Relaxed structures from a DFT study of an O vacancy holding one H in amorphous In-Ga oxide (In:Ga = 1:2)

They can include metastable forms and reference structures, such as a clean host or a free molecule. Learned potentials proposed many of the starting structures, and made any amorphous part.

A periodic cell (Ga48HIn24O107, charge +1), relaxed in r2SCAN:
180
Lattice="13.0655 0 0 0 13.0655 0 0 0 13.0655" pbc="T T T"
O 11.788 0.255 0.003
O 4.277 7.622 0.09
O 7.4 8.985 0.253
Ga 7.423 2.359 0.524
O 7.33 4.199 0.501
O 12.241 8.093 0.508
O 3.871 2.638 0.706
O 1.356 0.918 0.937
O 9.241 2.161 0.871
O 11.706 5.266 1.052
O 2.914 5.639 1.158
Ga 0.581 5.15 1.272
O 6.598 6.62 1.326
O 11.03 10.906 1.303
In 3.372 0.506 1.393
O 1.874 8.463 1.395
O 7.8 12.213 1.372
Ga 11.81 12.546 1.7
O 11.744 2.362 1.769
Ga 3.202 3.933 1.82
Ga 3.336 7.369 1.818
O 1.378 3.7 2.033
Ga 7.564 5.243 2.033
O 5.586 9.427 2.007
H 2.014 11.508 2.027
Ga 7.222 8.451 2.065
Ga 9.277 11.287 2.056
O 6.599 1.806 2.165
Ga 12.996 8.088 2.226
O 4.972 12.414 2.337
Ga 10.144 1.8 2.428
O 0.616 6.424 2.64
O 8.738 9.684 2.648
In 0.61 1.914 2.694
Ga 10.944 5.721 2.735
O 10.178 12.91 2.705
Ga 6.696 13.053 2.661
O 9.257 5.057 2.756
O 11.165 7.554 2.956
O 12.977 12.855 3.028
Ga 4.841 10.67 3.078
O 2.652 1.101 3.292
O 4.263 7.013 3.279
O 0.206 9.553 3.303
Ga 1.677 10.738 3.338
O 4.148 3.67 3.421
O 8.006 7.428 3.405
Ga 5.877 2.939 3.497
O 6.875 4.444 3.586
Ga 9.648 8.366 3.801
O 11.848 4.719 3.992
O 3.309 10.159 3.986
O 7.778 12.638 4.087
O 9.981 2.123 4.214
O 12.73 2.007 4.626
In 0.568 5.75 4.626
In 8.324 5.622 4.725
O 5.664 11.001 4.686
O 5.579 1.643 4.81
Ga 0.037 0.143 4.89
O 1.655 4.031 4.878
O 10.355 9.744 4.898
In 9.672 0.216 4.975
Ga 3.961 7.025 5.029
In 12.302 10.219 5.046
O 0.989 11.427 5.014
In 3.485 0.873 5.127
Ga 11.203 3.358 5.067
Ga 3.441 4.064 5.141
O 2.127 7.101 5.287
O 9.728 7.076 5.301
Ga 7.232 11.464 5.508
O 9.601 4.288 5.815
O 11.636 12.443 5.812
O 4.438 5.385 5.932
O 1.444 0.676 6.035
O 4.901 8.263 6.005
O 7.574 9.603 5.986
In 4.229 10.236 6.004
O 7.033 6.363 6.201
O 12.619 6.455 6.298
O 9.002 11.84 6.287
Ga 6.523 1.624 6.416
O 3.334 2.634 6.356
O 8.424 1.53 6.519
In 0.976 2.735 6.518
O 3.78 12.368 6.506
Ga 6.651 8.118 6.568
Ga 10.785 6.722 6.706
O 12.04 3.425 6.764
O 6.853 3.569 6.791
O 12.947 9.336 6.79
In 9.429 9.812 6.838
O 6.601 12.657 6.863
In 1.433 7.929 7.031
Ga 8.701 3.333 7.056
Ga 5.936 5.162 7.127
In 1.784 11.85 7.091
O 2.529 9.827 7.228
O 1.457 4.698 7.599
O 10.413 8.211 7.781
Ga 11.641 12.33 7.785
O 5.42 1.461 7.889
Ga 12.844 5.376 7.998
Ga 5.047 12.572 7.984
O 5.047 10.596 8.064
In 8.5 13.002 8.054
Ga 3.918 2.442 8.187
O 10.983 5.594 8.154
O 10.842 10.693 8.207
O 10.562 0.641 8.251
Ga 11.952 9.1 8.306
O 3.062 7.3 8.36
O 6.916 8.303 8.378
O 0.261 12.039 8.4
O 0.397 1.949 8.512
O 4.197 4.237 8.598
O 3.005 0.957 8.748
In 11.514 2.559 8.673
O 9.518 3.263 8.718
Ga 2.758 5.479 8.668
O 0.232 7.176 8.686
O 6.427 5.662 8.844
O 8.257 11.125 8.951
In 3.508 9.276 9.116
O 7.727 1.11 9.613
Ga 7.535 7.087 9.632
In 6.574 10.077 9.566
O 12.431 4.323 9.726
Ga 1.561 1.335 9.754
O 5.35 12.6 9.853
Ga 10.811 5.558 10.023
O 12.676 9.365 9.962
O 2.473 10.902 10.011
O 9.063 6.18 10.083
Ga 8.781 2.481 10.226
In 5.676 4.435 10.32
O 1.972 5.402 10.315
In 9.766 10.576 10.295
Ga 0.294 7.687 10.473
O 8.185 8.871 10.541
In 0.398 11.281 10.459
Ga 6.149 1.053 10.561
O 4.933 9.377 10.649
O 11.398 11.913 10.582
O 4.96 2.45 10.664
O 0.947 0.172 11.028
O 2.141 2.707 10.966
O 7.558 3.586 10.98
O 10.254 1.822 11.149
Ga 0.741 4.085 11.076
O 11.851 6.792 11.068
In 3.975 11.71 11.267
O 6.799 6.529 11.407
O 1.794 8.063 11.496
Ga 10.554 0.062 11.647
O 10.425 4.631 11.733
O 9.036 12.092 11.804
Ga 3.639 2.231 11.968
O 12.844 2.733 12.043
O 4.562 5.118 11.958
In 8.441 5.263 11.954
O 10.317 9.452 11.977
In 2.73 6.217 12.1
O 6.061 11.312 12.062
Ga 8.755 8.443 12.249
O 3.756 0.411 12.366
O 6.886 1.054 12.357
Ga 0.385 1.067 12.518
O 0.832 5.302 12.541
O 0.354 10.46 12.534
Ga 7.43 12.325 12.633
Ga 5.644 6.357 12.849
Ga 11.283 6.591 12.821
In 11.016 3.061 12.937
Ga 1.89 9.419 12.855
In 5.343 9.508 12.882
O 3.4 10.46 12.896
O 9.449 6.894 12.998
Ga 11.753 9.807 13.024

A periodic cell (Ga48HIn24O107, charge +1), relaxed in HSE06:
180
Lattice="13.0655 0 0 0 13.0655 0 0 0 13.0655" pbc="T T T"
O 4.292 7.64 0.096
O 7.391 8.972 0.247
Ga 7.432 2.352 0.541
O 7.361 4.188 0.49
O 12.235 8.103 0.514
O 3.852 2.63 0.706
O 1.359 0.924 0.926
O 9.244 2.157 0.891
O 11.701 5.285 1.048
O 2.96 5.633 1.15
Ga 0.557 5.133 1.28
O 6.607 6.613 1.328
O 11.034 10.91 1.287
In 3.369 0.505 1.402
O 1.873 8.447 1.385
O 7.808 12.222 1.384
O 11.747 2.36 1.749
Ga 11.814 12.54 1.693
Ga 3.202 3.93 1.821
Ga 3.344 7.362 1.808
O 1.382 3.705 2.047
Ga 7.565 5.228 2.021
O 5.609 9.451 2.019
Ga 9.287 11.286 2.04
H 2.009 11.5 2.022
Ga 7.23 8.455 2.065
O 6.598 1.807 2.175
Ga 13.017 8.082 2.217
Ga 10.166 1.782 2.426
O 4.976 12.421 2.36
O 0.618 6.414 2.642
O 8.759 9.684 2.631
In 0.612 1.91 2.673
Ga 10.946 5.73 2.733
O 10.185 12.899 2.702
Ga 6.701 13.055 2.67
O 9.252 5.096 2.757
O 11.176 7.557 2.951
O 12.977 12.859 3.016
Ga 4.854 10.678 3.098
O 2.658 1.091 3.293
O 4.24 7.051 3.292
O 0.228 9.536 3.309
Ga 1.684 10.737 3.344
O 4.149 3.677 3.425
O 8.008 7.456 3.422
Ga 5.876 2.943 3.506
O 6.889 4.436 3.577
Ga 9.661 8.365 3.788
O 11.848 4.729 3.989
O 3.316 10.191 4.002
O 7.769 12.645 4.104
O 10.004 2.101 4.21
O 12.751 2.013 4.594
In 0.569 5.76 4.63
In 8.332 5.639 4.714
O 5.671 10.987 4.711
O 5.572 1.659 4.824
Ga 0.025 0.152 4.876
O 1.657 4.059 4.902
O 10.38 9.744 4.882
In 9.659 0.215 4.978
Ga 11.198 3.361 5.049
Ga 3.959 7.033 5.041
In 12.323 10.193 5.038
O 0.972 11.428 5.01
In 3.477 0.877 5.129
Ga 3.443 4.071 5.143
O 2.129 7.099 5.317
O 9.748 7.071 5.295
Ga 7.229 11.473 5.53
O 9.585 4.276 5.793
O 11.628 12.464 5.803
O 4.449 5.386 5.931
O 1.434 0.677 6.023
O 4.905 8.272 6.01
O 7.584 9.614 6.021
In 4.229 10.241 6.016
O 7.042 6.368 6.195
O 3.321 2.634 6.342
O 12.628 6.446 6.302
O 9 11.845 6.294
Ga 6.518 1.627 6.426
O 8.416 1.527 6.52
In 0.967 2.738 6.502
O 3.769 12.377 6.51
Ga 6.655 8.121 6.565
O 12.029 3.393 6.735
Ga 10.803 6.723 6.705
O 6.856 3.569 6.807
O 12.953 9.322 6.784
In 9.459 9.815 6.798
O 6.601 12.664 6.88
Ga 8.702 3.328 7.046
Ga 5.954 5.169 7.121
In 1.446 7.936 7.05
In 1.771 11.854 7.066
O 2.53 9.841 7.235
O 1.454 4.689 7.618
O 10.432 8.224 7.754
Ga 11.636 12.333 7.768
O 5.399 1.464 7.881
Ga 12.859 5.392 8.018
Ga 5.042 12.58 7.993
O 5.045 10.605 8.062
In 8.502 13.007 8.062
Ga 3.899 2.446 8.168
O 11 5.596 8.155
O 10.829 10.7 8.193
O 10.562 0.636 8.259
Ga 11.948 9.13 8.296
O 3.057 7.313 8.389
O 6.907 8.28 8.378
O 0.254 12.015 8.379
O 0.386 1.948 8.495
In 11.514 2.565 8.635
O 4.175 4.226 8.612
O 2.988 0.977 8.748
O 9.525 3.246 8.706
Ga 2.749 5.482 8.684
O 0.26 7.163 8.694
O 6.405 5.657 8.851
O 8.239 11.164 8.996
In 3.511 9.295 9.123
In 6.583 10.053 9.527
O 7.714 1.123 9.605
Ga 7.533 7.069 9.629
Ga 1.541 1.34 9.746
O 12.429 4.313 9.726
O 12.688 9.358 9.943
O 5.325 12.617 9.864
Ga 10.814 5.544 10.027
O 2.469 10.887 10.043
O 9.068 6.173 10.065
Ga 8.776 2.485 10.22
In 5.655 4.413 10.307
O 1.981 5.377 10.333
In 9.739 10.579 10.312
Ga 0.29 7.684 10.472
O 8.194 8.883 10.524
In 0.393 11.277 10.451
Ga 6.147 1.054 10.567
O 4.947 9.423 10.639
O 11.383 11.886 10.592
O 4.957 2.445 10.701
O 7.548 3.607 10.941
O 0.912 0.174 11.008
O 2.119 2.682 10.987
Ga 0.733 4.076 11.086
O 11.862 6.769 11.078
O 10.213 1.797 11.173
In 3.982 11.698 11.279
O 6.845 6.579 11.424
O 1.782 8.032 11.511
Ga 10.549 0.044 11.652
O 10.402 4.595 11.715
O 9.033 12.08 11.833
O 4.591 5.173 11.925
In 8.44 5.256 11.932
Ga 3.621 2.2 11.974
O 12.825 2.724 12.04
O 10.307 9.44 11.975
In 2.734 6.199 12.107
O 6.031 11.343 12.124
Ga 8.736 8.428 12.231
O 3.735 0.389 12.385
O 6.902 1.061 12.359
Ga 0.381 1.065 12.51
O 0.349 10.438 12.512
O 0.857 5.27 12.561
Ga 7.427 12.332 12.648
Ga 5.664 6.396 12.836
Ga 11.281 6.614 12.828
Ga 1.888 9.404 12.845
In 10.994 3.033 12.916
In 5.343 9.528 12.903
O 3.395 10.44 12.89
O 9.45 6.886 12.968
Ga 11.745 9.807 13.01
O 11.79 0.246 13.064

A periodic cell (Ga48HIn24O107, net moment 1 μB), relaxed in r2SCAN:
180
Lattice="13.0655 0 0 0 13.0655 0 0 0 13.0655" pbc="T T T"
O 4.334 7.708 0.048
O 11.752 0.325 0.108
Ga 1.998 9.982 0.243
O 7.463 9.017 0.287
O 7.475 4.119 0.505
O 12.231 8.165 0.489
Ga 7.58 2.276 0.649
O 3.846 2.542 0.727
O 1.203 0.824 1.01
O 9.37 1.971 0.951
O 11.665 5.321 0.952
O 3.108 5.646 1.045
Ga 0.512 5.122 1.189
O 10.952 10.982 1.151
O 6.614 6.595 1.303
O 1.934 8.455 1.299
O 7.729 12.149 1.449
In 3.206 0.239 1.456
O 2.637 11.146 1.633
Ga 12.326 12.288 1.576
Ga 3.254 3.939 1.745
O 11.785 2.657 1.781
Ga 3.37 7.36 1.778
H 0.362 11.23 1.791
O 1.426 3.738 1.921
Ga 7.559 5.208 2.018
O 5.59 9.453 2.037
Ga 9.311 11.293 2.043
Ga 7.252 8.497 2.112
O 6.635 1.793 2.215
Ga 12.905 8.022 2.216
Ga 10.515 1.507 2.445
O 0.642 6.395 2.546
O 4.941 12.453 2.519
In 0.588 2.049 2.72
Ga 10.938 5.651 2.688
O 8.768 9.677 2.657
Ga 6.678 13.045 2.729
O 9.236 5.084 2.767
O 11.134 7.498 2.91
O 9.975 12.795 2.878
O 12.406 0.313 3.058
Ga 4.791 10.671 3.147
Ga 1.729 10.557 3.204
O 2.52 1.019 3.327
O 4.25 6.996 3.267
O 4.148 3.641 3.378
O 7.982 7.446 3.442
O 0.325 9.305 3.394
Ga 5.875 2.923 3.507
O 6.861 4.445 3.583
Ga 9.661 8.358 3.802
O 11.877 4.73 3.973
O 3.283 10.107 4.082
O 10.175 2.069 4.205
O 7.622 12.727 4.238
O 0.893 11.566 4.529
In 0.598 5.787 4.574
In 8.335 5.623 4.718
O 12.896 2.105 4.764
O 1.695 4.081 4.813
O 5.625 10.9 4.785
Ga 0.07 0.183 4.867
In 9.625 0.207 4.932
O 5.516 1.705 4.873
O 10.432 9.73 4.861
Ga 3.962 7.015 5.022
In 12.371 10.289 4.984
In 3.42 0.778 5.125
Ga 11.233 3.372 5.075
Ga 3.464 4.029 5.102
O 2.136 7.124 5.285
O 9.718 7.101 5.312
Ga 7.194 11.45 5.551
O 9.601 4.272 5.79
O 11.693 12.435 5.812
O 4.453 5.351 5.914
O 4.898 8.246 5.999
O 7.606 9.599 6.026
In 4.143 10.203 6.117
O 1.445 0.546 6.158
O 7.055 6.355 6.215
O 12.614 6.461 6.24
O 3.271 2.587 6.333
O 9.022 11.843 6.287
Ga 6.534 1.627 6.427
O 8.443 1.551 6.526
In 0.996 2.728 6.493
Ga 6.651 8.117 6.536
O 3.847 12.384 6.577
Ga 10.814 6.788 6.698
O 12.949 9.368 6.736
O 12.063 3.515 6.801
O 6.867 3.568 6.835
In 9.499 9.846 6.776
O 6.672 12.7 6.891
In 1.432 7.96 7.02
Ga 8.726 3.339 7.065
Ga 5.944 5.161 7.113
O 2.501 9.858 7.434
O 1.45 4.665 7.545
In 2.054 12.087 7.677
Ga 11.68 12.356 7.709
O 10.451 8.272 7.774
O 5.407 1.451 7.915
Ga 12.811 5.322 7.901
Ga 5.189 12.555 8.01
Ga 3.857 2.353 8.136
O 10.962 5.636 8.13
O 5.091 10.649 8.062
In 8.572 13.025 8.061
O 10.836 10.761 8.231
O 10.618 0.655 8.268
O 3.094 7.235 8.307
Ga 11.97 9.216 8.271
O 6.847 8.247 8.369
O 0.43 1.965 8.509
O 0.212 12.032 8.496
O 4.134 4.13 8.587
Ga 2.73 5.437 8.621
O 0.255 7.109 8.615
In 11.542 2.564 8.671
O 9.557 3.29 8.725
O 2.935 0.861 8.805
O 6.339 5.644 8.868
O 8.226 11.164 8.954
In 3.198 9.092 9.431
In 6.535 10.038 9.449
O 7.79 1.167 9.601
Ga 7.477 7.044 9.611
O 12.435 4.328 9.698
Ga 1.505 1.379 9.833
O 12.748 9.358 9.908
O 2.459 11.098 9.921
O 5.493 12.603 9.906
Ga 10.789 5.539 9.988
O 9.053 6.245 10.065
Ga 8.845 2.536 10.263
In 5.575 4.309 10.252
O 2.026 5.308 10.295
In 9.678 10.57 10.32
Ga 0.316 7.649 10.377
O 8.085 8.954 10.539
In 0.331 11.306 10.519
Ga 6.261 1.094 10.6
O 4.92 2.344 10.724
O 4.84 9.594 10.725
O 11.33 11.782 10.832
O 7.493 3.602 10.888
O 2.129 2.68 11.037
O 11.874 6.755 11.044
O 0.786 0.238 11.056
Ga 0.738 4.13 11.074
O 1.995 8.075 11.051
O 10.229 1.738 11.21
In 4.039 11.733 11.176
O 10.286 4.444 11.537
O 6.893 6.712 11.473
Ga 10.477 0.003 11.823
O 4.611 5.212 11.852
In 8.402 5.239 11.907
O 10.312 9.303 11.887
O 8.922 12.037 11.863
Ga 3.607 2.107 12.033
In 2.756 6.31 12.015
O 12.829 2.848 12.099
Ga 8.692 8.357 12.184
O 3.565 0.28 12.399
O 6.933 1.068 12.407
O 5.794 11.444 12.426
O 0.869 5.416 12.502
O 0.361 10.472 12.506
Ga 0.305 1.161 12.561
Ga 7.352 12.324 12.737
Ga 5.658 6.384 12.824
Ga 11.285 6.728 12.796
In 5.464 9.485 12.914
Ga 11.696 9.854 12.936
In 10.941 3.072 12.956
O 9.445 6.841 12.952

A periodic cell (Ga48HIn24O107, net moment 1 μB), relaxed in HSE06:
180
Lattice="13.0655 0 0 0 13.0655 0 0 0 13.0655" pbc="T T T"
O 11.757 0.314 0.093
O 4.352 7.73 0.053
O 7.455 8.992 0.285
Ga 1.972 9.978 0.251
O 7.513 4.101 0.498
O 12.212 8.163 0.503
Ga 7.597 2.262 0.662
O 3.846 2.562 0.723
O 1.242 0.879 0.988
O 9.382 1.962 0.973
O 11.671 5.34 0.97
O 3.134 5.651 1.036
O 10.924 10.979 1.14
Ga 0.502 5.12 1.212
O 6.617 6.575 1.297
O 1.938 8.448 1.293
O 7.726 12.153 1.45
In 3.199 0.215 1.466
O 2.595 11.147 1.635
Ga 12.279 12.276 1.574
Ga 3.256 3.945 1.745
H 0.344 11.245 1.723
O 11.796 2.656 1.76
Ga 3.378 7.362 1.766
O 1.433 3.759 1.961
Ga 7.563 5.189 2.005
O 5.609 9.467 2.046
Ga 7.258 8.496 2.114
Ga 9.298 11.293 2.05
O 6.632 1.787 2.217
Ga 12.902 8.02 2.221
Ga 10.546 1.499 2.453
O 4.944 12.431 2.519
O 0.639 6.4 2.564
In 0.601 2.043 2.696
Ga 10.939 5.662 2.696
O 8.769 9.676 2.658
Ga 6.672 13.041 2.73
O 9.233 5.116 2.769
O 11.137 7.503 2.92
O 9.977 12.785 2.887
O 12.396 0.327 3.029
Ga 1.741 10.557 3.218
Ga 4.813 10.662 3.176
O 2.535 1.001 3.329
O 4.225 7.031 3.277
O 4.151 3.654 3.381
O 0.327 9.322 3.376
Ga 5.871 2.921 3.506
O 7.983 7.459 3.451
O 6.877 4.429 3.571
Ga 9.664 8.357 3.801
O 11.876 4.738 3.975
O 3.291 10.136 4.104
O 10.201 2.05 4.211
O 7.619 12.711 4.234
O 0.864 11.577 4.497
In 0.601 5.794 4.585
O 12.931 2.103 4.735
In 8.335 5.634 4.708
O 1.698 4.108 4.849
O 5.633 10.887 4.813
Ga 0.061 0.192 4.857
In 9.61 0.205 4.927
O 5.51 1.71 4.874
O 10.453 9.727 4.854
Ga 3.96 7.022 5.032
In 12.385 10.281 4.98
In 3.403 0.776 5.136
Ga 11.225 3.381 5.065
Ga 3.467 4.031 5.104
O 2.138 7.126 5.316
O 9.725 7.096 5.309
Ga 7.194 11.455 5.57
O 9.584 4.265 5.772
O 11.694 12.445 5.809
O 4.46 5.351 5.912
O 4.904 8.25 6.007
O 7.617 9.605 6.058
In 4.155 10.205 6.146
O 1.441 0.538 6.156
O 7.058 6.362 6.204
O 12.614 6.447 6.241
O 3.26 2.584 6.324
O 9.021 11.85 6.288
Ga 6.527 1.633 6.427
O 8.435 1.55 6.522
In 0.986 2.729 6.484
Ga 6.656 8.12 6.542
O 3.839 12.388 6.588
Ga 10.824 6.79 6.694
O 12.975 9.367 6.724
In 9.521 9.854 6.748
O 12.052 3.488 6.776
O 6.868 3.568 6.833
O 6.678 12.717 6.893
In 1.46 7.973 7.043
Ga 8.722 3.334 7.052
Ga 5.957 5.165 7.099
O 2.525 9.862 7.467
O 1.438 4.647 7.567
O 10.477 8.288 7.743
In 2.055 12.099 7.685
Ga 11.681 12.366 7.702
O 5.389 1.457 7.902
Ga 12.819 5.339 7.91
O 5.135 10.668 8.049
Ga 5.198 12.565 8.011
Ga 3.841 2.352 8.124
O 10.973 5.641 8.131
In 8.573 13.029 8.062
Ga 11.977 9.247 8.249
O 10.832 10.77 8.207
O 10.616 0.657 8.267
O 3.086 7.231 8.345
O 6.85 8.225 8.377
O 0.413 1.963 8.503
O 0.214 12.017 8.485
In 11.537 2.574 8.639
O 4.107 4.116 8.61
Ga 2.713 5.429 8.641
O 0.28 7.101 8.612
O 9.554 3.276 8.713
O 2.911 0.873 8.796
O 6.327 5.625 8.861
O 8.213 11.196 8.989
In 6.543 10.018 9.437
In 3.183 9.082 9.476
O 7.769 1.17 9.591
Ga 7.474 7.011 9.604
O 12.424 4.321 9.698
Ga 1.486 1.382 9.83
O 12.765 9.359 9.878
O 5.456 12.634 9.908
Ga 10.798 5.534 9.992
O 2.456 11.085 9.952
O 9.056 6.226 10.051
Ga 8.826 2.531 10.246
In 5.562 4.303 10.25
O 2.016 5.283 10.313
In 9.659 10.585 10.335
Ga 0.311 7.653 10.367
O 8.092 8.969 10.534
In 0.321 11.305 10.514
Ga 6.251 1.099 10.609
O 4.846 9.602 10.712
O 4.923 2.354 10.758
O 11.317 11.793 10.801
O 7.492 3.619 10.867
O 0.784 0.227 11.049
O 11.885 6.75 11.048
O 2.111 2.654 11.056
Ga 0.723 4.115 11.084
O 1.988 8.043 11.057
O 10.185 1.739 11.228
In 4.043 11.732 11.177
O 6.917 6.713 11.468
O 10.301 4.461 11.566
Ga 10.478 0.005 11.812
O 4.621 5.261 11.821
In 8.409 5.232 11.898
O 10.306 9.311 11.882
O 8.931 12.038 11.878
Ga 3.596 2.09 12.046
In 2.746 6.286 12.019
O 12.803 2.822 12.074
Ga 8.688 8.355 12.172
O 3.583 0.265 12.421
O 6.95 1.067 12.407
O 5.814 11.435 12.404
O 0.878 5.38 12.525
O 0.345 10.44 12.483
Ga 0.309 1.152 12.554
Ga 7.358 12.327 12.737
Ga 5.668 6.411 12.81
Ga 11.283 6.719 12.796
In 10.931 3.047 12.946
O 9.447 6.842 12.926
In 5.471 9.5 12.927
Ga 11.683 9.843 12.944

A periodic cell (Ga48HIn24O107, charge -1), relaxed in r2SCAN:
180
Lattice="13.0655 0 0 0 13.0655 0 0 0 13.0655" pbc="T T T"
O 11.768 0.381 0.039
O 4.306 7.677 0.129
O 7.408 9.025 0.264
O 7.467 4.155 0.508
O 12.221 8.095 0.528
Ga 7.488 2.311 0.597
O 4.095 2.954 0.603
O 1.371 1.102 0.919
O 9.303 2.048 0.904
H 0.562 11.572 1.028
O 11.745 5.319 1.065
O 2.88 5.688 1.132
O 11.014 10.952 1.177
Ga 0.64 5.233 1.259
O 6.654 6.619 1.343
O 1.867 8.455 1.336
O 7.806 12.203 1.407
Ga 12.342 12.273 1.478
In 2.906 12.828 1.584
O 11.76 2.533 1.812
Ga 3.232 3.95 1.799
Ga 3.334 7.388 1.817
Ga 7.599 5.214 2.025
Ga 9.362 11.325 2.035
O 1.408 3.786 2.055
Ga 7.278 8.486 2.078
O 5.615 9.403 2.059
O 6.635 1.788 2.205
Ga 13.031 8.159 2.218
Ga 10.32 1.6 2.417
O 4.979 12.336 2.45
O 8.802 9.705 2.62
In 0.601 2.02 2.712
Ga 10.992 5.762 2.744
O 0.633 6.49 2.655
Ga 6.672 13.024 2.684
O 9.279 5.169 2.781
O 10.113 12.832 2.853
O 11.212 7.601 3.001
O 12.777 0.037 3.067
O 0.275 9.694 3.195
Ga 4.867 10.613 3.172
O 2.583 1.136 3.306
O 4.224 6.966 3.286
Ga 1.834 10.887 3.251
O 4.165 3.703 3.422
Ga 5.873 2.935 3.483
O 7.999 7.507 3.48
O 6.911 4.429 3.581
Ga 9.676 8.405 3.804
O 11.857 4.775 4.034
O 3.317 10.039 4.037
O 10.076 2.1 4.198
O 7.666 12.688 4.18
In 0.59 5.788 4.624
O 12.784 2.121 4.718
In 8.341 5.662 4.728
O 5.549 1.694 4.846
O 5.657 10.913 4.793
Ga 0.039 0.216 4.889
In 9.635 0.204 4.929
O 1.683 4.086 4.885
O 10.412 9.789 4.878
Ga 3.957 7.031 5.042
In 12.367 10.283 4.954
O 1.027 11.503 4.972
In 3.461 0.871 5.097
Ga 11.22 3.372 5.074
Ga 3.466 4.071 5.135
O 2.133 7.133 5.322
O 9.738 7.124 5.332
Ga 7.203 11.479 5.565
O 9.594 4.284 5.803
O 11.656 12.475 5.815
O 4.453 5.391 5.952
O 4.915 8.242 6.026
O 7.594 9.607 6.029
O 1.427 0.702 6.082
In 4.183 10.198 6.066
O 3.319 2.634 6.343
O 7.066 6.355 6.253
O 12.639 6.475 6.309
O 8.995 11.863 6.302
Ga 6.506 1.637 6.436
O 8.404 1.545 6.529
In 0.976 2.765 6.519
O 3.772 12.376 6.508
Ga 6.667 8.118 6.578
Ga 10.817 6.774 6.719
O 12.937 9.342 6.713
O 12.05 3.51 6.827
O 6.847 3.58 6.849
In 9.469 9.845 6.785
O 6.586 12.666 6.917
Ga 8.702 3.343 7.059
In 1.412 7.924 7.071
In 1.77 11.874 7.076
Ga 5.936 5.174 7.174
O 2.486 9.832 7.297
O 1.476 4.672 7.599
Ga 11.64 12.386 7.741
O 10.434 8.268 7.783
O 5.397 1.468 7.91
Ga 12.827 5.313 7.964
Ga 5.018 12.582 8.013
O 5.008 10.605 8.1
In 8.501 13.03 8.063
Ga 3.875 2.421 8.155
O 10.975 5.644 8.16
Ga 11.938 9.236 8.233
O 10.815 10.769 8.201
O 10.563 0.674 8.271
O 3.096 7.297 8.376
O 6.856 8.293 8.398
O 0.24 12.036 8.389
O 0.401 1.967 8.552
O 4.191 4.203 8.586
In 11.517 2.573 8.726
O 9.516 3.28 8.724
Ga 2.755 5.481 8.662
O 0.335 7.046 8.706
O 2.98 0.937 8.751
O 6.375 5.665 8.92
O 8.217 11.185 8.987
In 3.474 9.27 9.192
O 7.698 1.142 9.61
Ga 7.512 7.09 9.641
In 6.55 10.088 9.565
O 12.431 4.348 9.728
Ga 1.563 1.336 9.794
O 12.772 9.357 9.819
O 5.33 12.605 9.888
Ga 10.822 5.591 10.024
O 9.062 6.195 10.068
O 2.475 10.931 10.054
Ga 8.765 2.497 10.228
In 5.596 4.317 10.306
O 2.075 5.271 10.334
In 9.712 10.605 10.326
Ga 0.299 7.692 10.43
In 0.38 11.291 10.431
O 8.174 8.932 10.505
Ga 6.148 1.05 10.6
O 4.929 9.405 10.696
O 11.379 11.886 10.653
O 4.889 2.368 10.76
O 7.528 3.624 10.938
O 0.903 0.17 11.048
O 10.232 1.829 11.14
O 2.116 2.62 11.091
Ga 0.754 4.08 11.088
O 11.851 6.833 11.066
In 3.957 11.753 11.322
O 1.864 8.027 11.398
O 6.97 6.759 11.512
Ga 10.558 0.077 11.71
O 10.434 4.648 11.737
O 9.026 12.109 11.831
O 4.675 5.309 11.865
In 8.445 5.261 11.941
O 10.285 9.376 11.922
O 12.784 2.785 12.005
In 2.772 6.197 12.082
O 6.031 11.359 12.124
Ga 3.6 2.11 12.162
Ga 8.681 8.382 12.203
O 0.312 10.236 12.309
O 6.925 1.065 12.375
Ga 0.373 1.152 12.508
O 0.831 5.347 12.512
O 3.651 0.31 12.598
Ga 7.433 12.335 12.682
Ga 5.713 6.481 12.84
Ga 11.283 6.604 12.823
Ga 1.89 9.365 12.778
In 5.343 9.565 12.947
O 3.356 10.466 12.926
In 10.989 3.074 12.979
O 9.452 6.889 13.006
Ga 11.705 9.767 12.966
